Relaxed structures from a DFT study of these cases:
- bis(ethylcyclopentadienyl)ruthenium adsorbed on a full inhibitor layer of 3-hexyne (bound by hexyne + H* → C6H11*; 3.0 per nm²) on hydroxylated monoclinic ZrO2(-111), with 4.5 bridging OH per nm²
- the reaction O-H* + Ru(EtCp)2 → O-Ru(EtCp)* + EtCpH (Ru(EtCp)2 = bis(ethylcyclopentadienyl)ruthenium) at a full inhibitor layer of 3-hexyne (bound by hexyne + H* → C6H11*; 3.0 per nm²) on hydroxylated monoclinic ZrO2(-111), with 4.5 bridging OH per nm²
- the reaction O-[C6H11]* + Ru(EtCp)2 → O-Ru(EtCp)* + [C6H11]EtCp* (Ru(EtCp)2 = bis(ethylcyclopentadienyl)ruthenium) at a full inhibitor layer of 3-hexyne (bound by hexyne + H* → C6H11*; 3.0 per nm²) on hydroxylated monoclinic ZrO2(-111), with 4.5 bridging OH per nm²
- bis(ethylcyclopentadienyl)ruthenium adsorbed on a full inhibitor layer of 3-hexyne (bound by hexyne + H* → C6H11*; 3.0 per nm²), less one molecule per cell, on hydroxylated monoclinic ZrO2(-111), with 4.5 bridging OH per nm²
- the reaction O-H* + Ru(EtCp)2 → O-Ru(EtCp)* + EtCpH (Ru(EtCp)2 = bis(ethylcyclopentadienyl)ruthenium) at a full inhibitor layer of 3-hexyne (bound by hexyne + H* → C6H11*; 3.0 per nm²), less one molecule per cell, on hydroxylated monoclinic ZrO2(-111), with 4.5 bridging OH per nm²
- the reaction O-[C6H11]* + Ru(EtCp)2 → O-Ru(EtCp)* + [C6H11]EtCp (Ru(EtCp)2 = bis(ethylcyclopentadienyl)ruthenium) at a full inhibitor layer of 3-hexyne (bound by hexyne + H* → C6H11*; 3.0 per nm²), less one molecule per cell, on hydroxylated monoclinic ZrO2(-111), with 4.5 bridging OH per nm²

They can include metastable forms and reference structures, such as a clean host or a free molecule. Learned potentials proposed many of the starting structures, and made any amorphous part.

A slab (C24H52O78Zr36), relaxed in r2SCAN+rVV10 with the first 45 atoms held:
190
Lattice="11.9703 0 0 -4.9808 11.1149 0 0 0 27.5" pbc="T T F"
H 0.136 2.003 6.001
H 6.455 5.707 6.001
H 0.808 9.414 6
H 7.439 2.711 6.131
H 1.79 6.416 6.131
H -3.862 10.115 6.135
O -0.314 2.757 6.399
O 6.005 6.461 6.4
O 0.357 10.167 6.4
O 7.946 3.331 6.665
O 2.297 7.037 6.664
O -3.355 10.739 6.665
O 10.665 0.424 7.316
O 5.014 4.129 7.315
O -0.636 7.834 7.316
O 4.149 0.677 7.63
O 8.146 0.699 7.563
Zr 9.684 2.355 7.648
O -1.501 4.382 7.631
O 2.496 4.404 7.561
Zr 4.033 6.059 7.648
O -3.155 8.109 7.562
O 4.819 8.087 7.63
Zr -1.617 9.764 7.647
Zr 3.741 2.632 8.046
Zr -1.91 6.337 8.046
Zr 4.411 10.042 8.046
Zr 6.226 0.108 8.101
Zr 0.575 3.813 8.1
Zr 6.894 7.518 8.101
O 1.751 2.014 8.175
O 8.07 5.719 8.178
O 2.42 9.424 8.178
Zr 0.501 0.4 8.405
Zr 6.821 4.106 8.405
Zr 1.17 7.811 8.405
O 5.89 2.14 8.743
O 0.24 5.845 8.743
O 6.559 9.55 8.743
O -0.659 2.231 9.026
O 5.661 5.936 9.027
O 0.01 9.641 9.027
O 8.57 3.07 9.241
O 2.919 6.775 9.241
O -2.731 10.48 9.241
O 3.794 3.019 9.984
O -1.858 6.709 9.986
O 4.469 10.423 9.981
O 6.676 0.181 10.31
O 1.026 3.89 10.309
O 7.35 7.594 10.312
O 0.245 0.316 10.545
O 6.569 4.024 10.538
O 0.91 7.726 10.539
Zr 5.555 2.034 10.845
Zr 6.226 9.437 10.845
Zr -0.094 5.736 10.851
O 4.253 0.471 11.047
O 4.919 7.869 11.044
O -1.403 4.167 11.059
Zr -0.265 2.328 11.169
Zr 6.052 6.034 11.152
Zr 0.388 9.739 11.172
Zr 8.624 3.538 11.266
Zr 2.963 7.251 11.27
Zr -2.68 10.975 11.269
O 9.748 1.721 11.431
O 4.101 5.447 11.431
O -1.569 9.147 11.405
Zr 8.417 0.151 11.566
Zr 2.769 3.873 11.582
Zr -2.869 7.569 11.579
O 1.802 1.878 11.894
O 8.13 5.552 11.89
O 2.451 9.268 11.887
O 7.296 1.989 12.077
O 1.648 5.7 12.077
O -3.998 9.401 12.088
O 4.567 2.966 12.425
O -1.092 6.663 12.434
O 5.176 10.278 12.426
O -0.192 2.824 13.175
O 6.178 6.533 13.175
O 0.42 10.152 13.205
O -2.307 11.066 13.43
O 8.934 3.638 13.489
O 3.295 7.347 13.48
O 8.085 0.035 13.666
O 2.465 3.774 13.686
O -3.194 7.47 13.682
Zr 7.867 5.46 14.038
Zr 2.181 9.179 14.045
O 0.212 0.194 14.093
Zr 1.519 1.761 14.071
Zr 7.707 2.012 14.338
Zr -3.562 9.504 14.284
Zr 4.575 3.313 14.369
O 6.602 3.872 14.411
Zr 2.068 5.745 14.377
Zr -1.081 7.001 14.393
O 0.933 7.588 14.392
Zr 5.237 10.715 14.356
O 5.72 1.464 14.599
O 0.076 5.172 14.583
Zr -1.264 3.584 14.723
Zr 5.059 7.309 14.688
O 6.483 8.937 14.744
O 9.807 1.578 14.772
O 4.205 5.349 14.836
Zr -0.638 10.983 14.788
O -1.536 8.977 14.912
O 3.316 1.821 15.106
O -2.338 5.473 15.12
O 3.983 9.157 15.125
O 0.384 2.598 15.738
O 1.165 10.089 15.734
O 6.832 6.3 15.794
O -3.149 10.696 16.055
H 1.676 10.754 16.216
O 7.736 1.812 16.438
O 2.073 5.7 16.394
H 0.855 3.054 16.457
H 6.326 4.083 16.834
C 6 6.177 16.834
H 0.519 7.746 16.788
H 8.55 4.193 16.851
H 5.779 8.257 16.921
H 3.778 0.958 16.962
C 8.828 2.139 17.113
H -0.8 6.575 17.106
C -2.399 10.374 17.101
H 9.274 0.069 17.237
C 9.239 3.437 17.215
C 5.353 7.309 17.248
H -3.101 8.367 17.213
H 4.683 4.577 17.265
H 2.634 3.442 17.42
C 5.745 4.809 17.406
C -1.287 11.091 17.429
H 10.657 1.131 17.543
H -0.912 4.543 17.556
C 1.689 5.297 17.595
C -0.013 7.191 17.562
C 9.588 0.994 17.736
H 3.404 7.93 17.739
C -2.921 9.21 17.893
H 7.025 9.993 17.871
C -1.634 3.933 18.113
C 2.014 4.068 18.065
H 5.916 1.421 18.219
C 4.219 7.374 18.218
H -0.51 7.919 18.199
H 0.396 10.102 18.331
C 0.939 6.335 18.389
H 3.831 6.371 18.402
H -1.054 3.096 18.503
H -2.196 8.878 18.634
C -4.226 9.599 18.592
C -0.37 10.843 18.595
H 0.554 1.796 18.771
C 6.094 4.706 18.892
H 9.298 5.673 18.885
H 1.677 6.999 18.854
C 5.297 1.021 19.028
H 2.252 1.455 19.014
H 7.073 5.139 19.093
H 7.301 8.731 19.08
C 9.333 0.867 19.24
H 6.121 3.661 19.2
H 0.408 5.86 19.212
H 4.558 1.782 19.292
C 9.792 4.775 19.267
H -4.048 10.369 19.344
H 8.292 0.605 19.435
C 1.409 2.022 19.411
C 1.714 3.518 19.428
H 4.923 9.076 19.363
H -0.924 10.423 19.442
H 5.362 5.223 19.513
C 4.564 8.062 19.538
H 9.968 0.096 19.679
H 9.545 1.805 19.755
H 9.055 4.209 19.841
H 5.939 0.863 19.898
H 0.878 4.055 19.885
H -1.389 5.094 19.95
H 2.569 3.685 20.099
H 5.345 7.521 20.078
H 3.685 8.125 20.184
H 1.192 1.651 20.415

A slab (C32H60O78RuZr36), relaxed in r2SCAN+rVV10 with the first 45 atoms held:
207
Lattice="11.9703 0 0 -4.9808 11.1149 0 0 0 32.5" pbc="T T F"
H 0.136 2.003 6.001
H 6.455 5.707 6.001
H 0.808 9.414 6
H 7.439 2.711 6.131
H 1.79 6.416 6.131
H -3.862 10.115 6.135
O -0.314 2.757 6.399
O 6.005 6.461 6.4
O 0.357 10.167 6.4
O 7.946 3.331 6.665
O 2.297 7.037 6.664
O -3.355 10.739 6.665
O 10.665 0.424 7.316
O 5.014 4.129 7.315
O -0.636 7.834 7.316
O 4.149 0.677 7.63
O 8.146 0.699 7.563
Zr 9.684 2.355 7.648
O -1.501 4.382 7.631
O 2.496 4.404 7.561
Zr 4.033 6.059 7.648
O -3.155 8.109 7.562
O 4.819 8.087 7.63
Zr -1.617 9.764 7.648
Zr 3.741 2.632 8.046
Zr -1.91 6.337 8.046
Zr 4.411 10.042 8.046
Zr 6.226 0.108 8.101
Zr 0.575 3.813 8.1
Zr 6.894 7.518 8.101
O 1.751 2.014 8.175
O 8.07 5.719 8.178
O 2.42 9.424 8.178
Zr 0.501 0.4 8.405
Zr 6.821 4.106 8.405
Zr 1.17 7.811 8.405
O 5.89 2.14 8.743
O 0.24 5.845 8.743
O 6.559 9.55 8.743
O -0.659 2.231 9.026
O 5.661 5.936 9.027
O 0.01 9.641 9.027
O 8.57 3.07 9.241
O 2.919 6.775 9.241
O -2.731 10.48 9.241
O 3.797 3.009 9.991
O -1.862 6.709 9.986
O 4.464 10.419 9.985
O 6.674 0.177 10.319
O 1.027 3.885 10.307
O 7.347 7.593 10.303
O 0.247 0.314 10.545
O 6.569 4.019 10.537
O 0.915 7.728 10.539
Zr 6.227 9.435 10.846
Zr 5.551 2.032 10.857
Zr -0.093 5.736 10.852
O 4.256 0.468 11.088
O -1.405 4.174 11.065
Zr 6.056 6.028 11.125
O 4.916 7.871 11.051
Zr -0.265 2.325 11.154
Zr 0.396 9.736 11.177
Zr 8.624 3.541 11.266
Zr 2.961 7.244 11.273
Zr -2.683 10.954 11.274
O 9.741 1.725 11.417
O 4.103 5.441 11.416
O -1.568 9.152 11.393
Zr 8.421 0.147 11.577
Zr 2.778 3.877 11.583
Zr -2.873 7.578 11.581
O 1.821 1.866 11.888
O 8.117 5.563 11.89
O 2.46 9.257 11.906
O 7.299 1.984 12.081
O 1.648 5.692 12.071
O -4.001 9.4 12.083
O -1.075 6.711 12.422
O 5.194 10.307 12.427
O 4.579 2.977 12.453
O -0.198 2.788 13.145
O 6.134 6.525 13.14
O 0.428 10.111 13.218
O 8.924 3.646 13.484
O 3.258 7.303 13.485
O -2.334 11.038 13.492
O 8.09 0.017 13.69
O 2.486 3.77 13.69
O -3.192 7.461 13.683
Zr 1.522 1.769 14.029
Zr 7.86 5.473 14.053
Zr 2.182 9.147 14.069
O 0.224 0.213 14.207
Zr 7.72 2.023 14.324
Zr 4.569 3.302 14.413
O 6.586 3.877 14.435
O 0.037 5.164 14.435
Zr 2.05 5.715 14.42
Zr -1.09 6.992 14.385
Zr -3.568 9.481 14.359
Zr 5.239 10.698 14.365
O 5.725 1.473 14.592
Zr 5.086 7.276 14.643
O 0.95 7.557 14.577
O 9.825 1.59 14.743
Zr -1.261 3.575 14.703
O 6.439 8.922 14.653
Zr -0.605 10.999 14.796
O -1.509 8.976 14.895
O 4.159 5.362 14.963
O 3.303 1.764 15.134
O 3.985 9.105 15.148
O -2.347 5.463 15.154
O 6.766 6.397 15.648
O 0.476 2.737 15.687
O 1.198 10.129 15.738
H 1.002 3.437 16.121
H 1.725 10.795 16.198
O -3.457 10.174 16.312
O 7.811 1.935 16.403
O 1.857 5.229 16.404
H 6.829 6.189 16.602
H 9.464 0.013 16.936
H 9.018 4.133 17.032
H -0.993 9.594 17.026
H 6.847 4.107 17.068
H 2.812 7.414 17.115
C 8.896 2.043 17.154
C -2.702 10.809 17.183
H 0.802 1.196 17.302
H 5.633 1.466 17.348
H 0.311 7.741 17.254
H 8.241 7.83 17.268
C 9.531 3.232 17.362
H 4.379 5.117 17.405
H 5.645 8.584 17.428
C -1.378 10.533 17.407
C 1.915 5.573 17.698
C 9.353 0.744 17.752
H 4.127 2.188 17.907
C 1.555 0.76 17.96
C 6.398 4.373 18.012
C 2.228 7.021 17.957
H -0.526 2.636 18.096
H -0.774 4.353 18.066
C 0.96 7.851 18.126
H 10.328 0.847 18.229
C 4.923 1.492 18.18
H 2.244 1.557 18.242
C 5.075 4.878 18.195
C 7.653 7.895 18.17
H 1.196 8.91 18.217
H 7.35 0.081 18.262
C -1.274 3.407 18.295
C 6.28 8.29 18.253
H 1.444 3.663 18.366
C 4.376 0.106 18.511
C 8.329 0.17 18.733
C 1.657 4.683 18.671
H 2.86 7.121 18.845
H 0.229 10.575 18.798
H 7.16 10.522 18.943
H 5.45 1.919 19.036
H 0.407 7.532 19.012
Ru 6.479 6.288 19.08
H -2.01 6.629 19.123
H 3.657 10.295 19.072
C 0.886 0.183 19.209
C 6.971 4.164 19.3
H 3.754 0.186 19.41
H 7.949 3.76 19.491
C 8.15 7.674 19.49
H 8.213 0.815 19.606
C 4.842 4.976 19.598
C 5.917 8.299 19.637
H -1.808 8.281 19.66
H 0.353 0.966 19.754
C 10.357 3.385 19.789
C -2.396 7.37 19.832
H -3.365 10.852 19.889
H 9.762 2.504 20.043
H 4.947 8.55 20.041
H 9.794 4.271 20.085
C 1.526 4.967 20.135
H 3.947 5.347 20.064
C 6.012 4.537 20.292
H -0.707 3.355 20.395
H 0.48 5.205 20.379
H 2.084 5.868 20.417
C 7.069 7.921 20.395
H 1.362 2.898 20.759
H 3 3.518 20.809
C 1.958 3.782 20.997
C -2.189 6.896 21.263
H -1.145 6.634 21.442
H 9.168 6.017 21.476
H 7.11 7.83 21.47
H 6.61 2.247 21.711
C 6.169 4.371 21.769
H 4.9 2.612 21.929
H -2.462 7.675 21.978
H 1.838 3.988 22.063
H 7.181 4.663 22.064
C 5.909 2.926 22.202
H 5.482 5.047 22.287
H 6.023 2.81 23.281

A slab (C32H60O78RuZr36), relaxed in r2SCAN+rVV10 with the first 45 atoms held:
207
Lattice="11.9703 0 0 -4.9808 11.1149 0 0 0 32.5" pbc="T T F"
H 0.136 2.003 6.001
H 6.455 5.707 6.001
H 0.808 9.414 6
H 7.439 2.711 6.131
H 1.79 6.416 6.131
H -3.862 10.115 6.135
O -0.314 2.757 6.399
O 6.005 6.461 6.4
O 0.357 10.167 6.4
O 7.946 3.331 6.665
O 2.297 7.037 6.664
O -3.355 10.739 6.665
O 10.665 0.424 7.316
O 5.014 4.129 7.315
O -0.636 7.834 7.316
O 4.149 0.677 7.63
O 8.146 0.699 7.563
Zr 9.684 2.355 7.648
O -1.501 4.382 7.631
O 2.496 4.404 7.561
Zr 4.033 6.059 7.648
O -3.155 8.109 7.562
O 4.819 8.087 7.63
Zr -1.617 9.764 7.648
Zr 3.741 2.632 8.046
Zr -1.91 6.337 8.046
Zr 4.411 10.042 8.046
Zr 6.226 0.108 8.101
Zr 0.575 3.813 8.1
Zr 6.894 7.518 8.101
O 1.751 2.014 8.175
O 8.07 5.719 8.178
O 2.42 9.424 8.178
Zr 0.501 0.4 8.405
Zr 6.821 4.106 8.405
Zr 1.17 7.811 8.405
O 5.89 2.14 8.743
O 0.24 5.845 8.743
O 6.559 9.55 8.743
O -0.659 2.231 9.026
O 5.661 5.936 9.027
O 0.01 9.641 9.027
O 8.57 3.07 9.241
O 2.919 6.775 9.241
O -2.731 10.48 9.241
O 3.8 3.002 9.993
O -1.867 6.707 9.986
O 4.465 10.418 9.992
O 6.679 0.181 10.321
O 1.026 3.884 10.306
O 7.348 7.595 10.305
O 0.245 0.313 10.545
O 6.572 4.017 10.538
O 0.913 7.727 10.537
Zr -0.097 5.734 10.847
Zr 5.556 2.03 10.862
Zr 6.224 9.439 10.855
O 4.917 7.873 11.048
O 4.255 0.471 11.088
O -1.405 4.172 11.078
Zr 6.055 6.027 11.122
Zr -0.264 2.324 11.155
Zr 0.398 9.738 11.166
Zr 8.622 3.532 11.27
Zr 2.963 7.246 11.267
Zr -2.685 10.955 11.277
O 9.739 1.723 11.412
O 4.101 5.44 11.411
O -1.569 9.152 11.391
Zr 8.427 0.144 11.594
Zr 2.782 3.869 11.579
Zr -2.879 7.585 11.585
O 1.811 1.863 11.89
O 8.121 5.559 11.893
O 2.465 9.259 11.895
O 7.298 1.98 12.099
O 1.647 5.689 12.065
O -4.006 9.4 12.094
O -1.08 6.713 12.413
O 4.599 2.988 12.461
O 5.213 10.31 12.46
O 6.14 6.524 13.13
O -0.213 2.751 13.154
O 0.446 10.128 13.196
O 8.896 3.64 13.491
O 3.257 7.309 13.461
O -2.359 11.042 13.479
O 8.088 0.013 13.702
O 2.482 3.756 13.671
O -3.214 7.461 13.697
Zr 1.502 1.761 14.044
Zr 7.855 5.473 14.04
Zr 2.18 9.143 14.06
O 0.236 0.179 14.33
Zr 7.717 2.014 14.357
Zr 4.559 3.306 14.425
O 0.041 5.15 14.423
Zr 2.045 5.704 14.375
Zr -1.08 6.986 14.368
Zr -3.553 9.48 14.389
Zr 5.236 10.695 14.415
O 6.59 3.883 14.529
O 5.726 1.477 14.611
Zr 5.071 7.284 14.627
O 0.957 7.544 14.577
O 9.814 1.593 14.737
Zr -1.274 3.572 14.711
O 6.46 8.884 14.723
O -1.478 8.984 14.806
Zr -0.601 10.993 14.765
O 4.141 5.378 14.937
O 3.301 1.767 15.089
O -2.339 5.478 15.107
O 3.975 9.094 15.135
O 0.44 2.71 15.715
O 6.667 6.32 15.733
O 1.177 10.096 15.717
H 0.967 3.44 16.113
H 6.335 5.538 16.194
H 1.688 10.739 16.228
O 1.833 5.054 16.335
O -3.179 10.164 16.367
O 7.822 1.747 16.457
H 8.562 7.565 16.597
H 8.655 4.161 16.71
H 11.146 0.685 16.796
H 4.882 10.504 16.824
H -0.95 8.239 17.117
C -2.111 10.003 17.129
H 3.354 0.922 17.174
C 8.833 2.142 17.205
H 3.039 2.994 17.189
C 9.309 3.426 17.172
H 3.421 7.009 17.31
C 10.419 0.14 17.404
C 2.683 5.028 17.378
C -1.265 11.044 17.416
H 0.969 7.226 17.455
H 5.865 2.991 17.551
H -1.129 4.846 17.628
C -2.99 7.662 17.599
C -1.818 8.619 17.669
C 3.282 3.886 17.763
H 5.98 8.33 17.843
H -2.69 6.662 17.91
H 5.985 4.708 17.973
C 2.873 6.365 18.019
H 5.608 0.628 18.077
C 9.439 1.093 18.096
C -1.597 3.967 18.094
H 0.462 10.005 18.148
H 5.995 10.68 18.146
H -0.785 3.243 18.213
H 8.175 8.003 18.25
C -0.073 10.94 18.335
C 5.723 3.718 18.356
C 1.553 7.051 18.36
H 8.605 0.525 18.524
H -1.476 8.709 18.703
H 1.732 8.018 18.836
C 5.593 8.101 18.827
H 9.949 1.578 18.929
C 4.279 3.724 18.869
H 3.506 6.285 18.9
H 0.957 6.436 19.04
H 6.441 3.473 19.145
H 3.91 9.559 19.084
H 4.088 2.782 19.389
H 9.04 5.116 19.376
H -3.373 10.359 19.4
C 9.832 4.37 19.469
H 6.895 6.405 19.494
C 4.509 8.757 19.489
H 4.17 4.513 19.618
C 6.077 7.078 19.698
C -0.396 11.043 19.83
H 3.973 0.805 20.05
H 9.401 3.507 19.982
H -1.351 4.788 20.103
H 11.557 0.792 20.224
H -0.951 10.173 20.184
C -3.891 10.262 20.343
H 5.503 0 20.419
Ru 6.317 9.015 20.664
C 4.306 8.139 20.765
C 7.001 11.087 20.781
C 5.288 7.103 20.888
H 9.096 0.476 21.334
H 2.272 8.032 21.35
H -2.856 8.55 21.354
C -3.617 9.316 21.376
H 10.04 1.913 21.724
H 5.412 6.447 21.737
C 3.208 8.46 21.731
H 3.055 9.543 21.751
C 6.592 10.659 22.085
C 9.54 1.043 22.155
C 7.436 9.559 22.447
H 8.737 1.409 22.796
C 10.521 0.181 22.94
C 3.459 7.938 23.14
H 3.465 6.847 23.161
H 7.391 9.013 23.378
H 4.425 8.283 23.515
H 5.001 10.516 23.485
H 11.012 0.798 23.703
H 2.682 8.277 23.826

A slab (C32H60O78RuZr36), relaxed in r2SCAN+rVV10 with the first 45 atoms held:
207
Lattice="11.9703 0 0 -4.9808 11.1149 0 0 0 32.5" pbc="T T F"
H 0.136 2.003 6.001
H 6.455 5.707 6.001
H 0.808 9.414 6
H 7.439 2.711 6.131
H 1.79 6.416 6.131
H -3.862 10.115 6.135
O -0.314 2.757 6.399
O 6.005 6.461 6.4
O 0.357 10.167 6.4
O 7.946 3.331 6.665
O 2.297 7.037 6.664
O -3.355 10.739 6.665
O 10.665 0.424 7.316
O 5.014 4.129 7.315
O -0.636 7.834 7.316
O 4.149 0.677 7.63
O 8.146 0.699 7.563
Zr 9.684 2.355 7.648
O -1.501 4.382 7.631
O 2.496 4.404 7.561
Zr 4.033 6.059 7.648
O -3.155 8.109 7.562
O 4.819 8.087 7.63
Zr -1.617 9.764 7.648
Zr 3.741 2.632 8.046
Zr -1.91 6.337 8.046
Zr 4.411 10.042 8.046
Zr 6.226 0.108 8.101
Zr 0.575 3.813 8.1
Zr 6.894 7.518 8.101
O 1.751 2.014 8.175
O 8.07 5.719 8.178
O 2.42 9.424 8.178
Zr 0.501 0.4 8.405
Zr 6.821 4.106 8.405
Zr 1.17 7.811 8.405
O 5.89 2.14 8.743
O 0.24 5.845 8.743
O 6.559 9.55 8.743
O -0.659 2.231 9.026
O 5.661 5.936 9.027
O 0.01 9.641 9.027
O 8.57 3.07 9.241
O 2.919 6.775 9.241
O -2.731 10.48 9.241
O 3.799 3.002 9.993
O -1.868 6.705 9.985
O 4.465 10.418 9.992
O 6.679 0.182 10.321
O 1.025 3.884 10.305
O 7.348 7.597 10.307
O 0.245 0.313 10.546
O 6.572 4.016 10.538
O 0.912 7.726 10.537
Zr -0.097 5.734 10.846
Zr 5.556 2.03 10.861
Zr 6.223 9.44 10.856
O 4.917 7.872 11.048
O 4.255 0.472 11.085
O -1.405 4.172 11.082
Zr 6.054 6.027 11.121
Zr -0.264 2.323 11.156
Zr 0.396 9.738 11.169
Zr 8.621 3.531 11.27
Zr 2.962 7.246 11.267
Zr -2.685 10.96 11.277
O 9.738 1.722 11.413
O 4.102 5.44 11.411
O -1.572 9.153 11.388
Zr 8.426 0.144 11.595
Zr 2.78 3.869 11.579
Zr -2.879 7.586 11.582
O 1.81 1.866 11.891
O 8.118 5.558 11.894
O 2.464 9.259 11.894
O 7.296 1.979 12.102
O 1.647 5.688 12.065
O -4.007 9.403 12.1
O -1.08 6.716 12.408
O 4.6 2.99 12.459
O 5.211 10.305 12.463
O 6.139 6.526 13.133
O -0.213 2.751 13.155
O 0.438 10.12 13.199
O 8.889 3.64 13.493
O 3.258 7.305 13.459
O -2.352 11.045 13.466
O 8.088 0.012 13.702
O 2.482 3.757 13.671
O -3.215 7.463 13.691
Zr 7.853 5.474 14.041
Zr 1.501 1.76 14.052
Zr 2.178 9.141 14.056
O 0.232 0.179 14.311
Zr 7.713 2.009 14.362
Zr 4.558 3.305 14.421
O 0.037 5.146 14.41
Zr 2.043 5.703 14.378
Zr -1.077 6.986 14.361
Zr -3.549 9.488 14.375
Zr 5.234 10.695 14.416
O 6.589 3.881 14.54
O 5.721 1.472 14.612
Zr 5.071 7.284 14.63
O 0.956 7.54 14.572
O 9.813 1.593 14.735
Zr -1.278 3.574 14.705
O 6.47 8.888 14.744
O -1.482 8.975 14.817
Zr -0.612 10.987 14.777
O 4.134 5.382 14.951
O 3.302 1.774 15.09
O -2.34 5.486 15.102
O 3.977 9.09 15.13
O 0.426 2.709 15.718
O 6.656 6.309 15.741
O 1.186 10.088 15.707
H 0.956 3.438 16.115
H 6.297 5.523 16.173
H 1.697 10.721 16.229
O 1.804 5.05 16.333
O -3.089 10.358 16.296
H -3.396 7.675 16.415
O 7.825 1.703 16.466
H 11.118 0.625 16.748
H 8.513 4.151 16.657
H 4.755 10.548 16.832
H 3.133 3.055 17.143
C 9.218 3.474 17.132
C -2.07 10.105 17.101
H 3.591 0.975 17.169
C 8.821 2.164 17.195
H -1.031 8.264 17.22
C 10.373 0.138 17.385
C 2.603 5.04 17.416
H 2.906 7.134 17.45
C -1.136 11.062 17.411
H -1.35 5.024 17.549
C -3.144 7.83 17.465
H 5.646 2.608 17.743
H 5.708 8.342 17.72
C -1.929 8.707 17.667
C 3.282 3.935 17.77
H 6.09 4.3 17.948
H 0.48 6.709 17.885
H -2.977 6.834 17.879
H 7.949 8.261 17.948
C -1.735 4.121 18.038
H 5.82 0.378 18.071
C 9.502 1.174 18.097
C 2.599 6.343 18.15
H 5.93 10.648 18.115
H -0.863 3.474 18.178
H 0.401 9.811 18.223
C 0.016 10.826 18.351
C 5.64 3.44 18.453
H 8.713 0.664 18.662
C 1.213 6.686 18.694
C 5.386 8.098 18.722
H -1.703 8.789 18.735
H 10.113 1.711 18.822
C 4.221 3.772 18.921
H 3.326 6.338 18.957
H 3.753 9.579 19.119
H 6.698 6.369 19.244
H 1.216 7.663 19.183
H -3.571 10.461 19.197
H 6.298 3.166 19.283
H 8.78 5.155 19.28
C 9.656 4.514 19.401
H 0.889 5.937 19.421
H 4.243 4.674 19.535
C 5.909 7.046 19.532
C 4.363 8.759 19.467
H 3.867 2.966 19.575
C -0.315 11.073 19.825
H 4.309 0.977 19.98
H 9.331 3.629 19.954
H -1.583 5.051 20.01
C -4.006 10.272 20.167
H -1.097 10.4 20.182
H 11.409 0.767 20.321
Ru 6.252 8.957 20.534
H 0.569 10.927 20.452
C 4.257 8.111 20.735
C 5.217 7.048 20.787
C 6.917 11.03 20.766
H -2.861 8.502 20.933
H 6.983 4.854 21.085
C -3.63 9.245 21.086
H 3.562 8.363 21.523
H 3.917 10.974 21.73
H 9.69 1.432 21.824
H 4.647 5.286 21.821
C 5.397 6.082 21.915
C 6.784 5.456 21.973
H 7.553 6.23 22.029
C 6.627 10.48 22.055
C 7.52 9.377 22.249
C 9.402 0.554 22.405
H 6.882 4.804 22.842
H 5.175 6.597 22.855
C 5.634 11.003 23.045
H 7.563 8.756 23.132
H 8.69 0.881 23.164
H 11.118 0.609 23.702
H 5.312 10.179 23.687
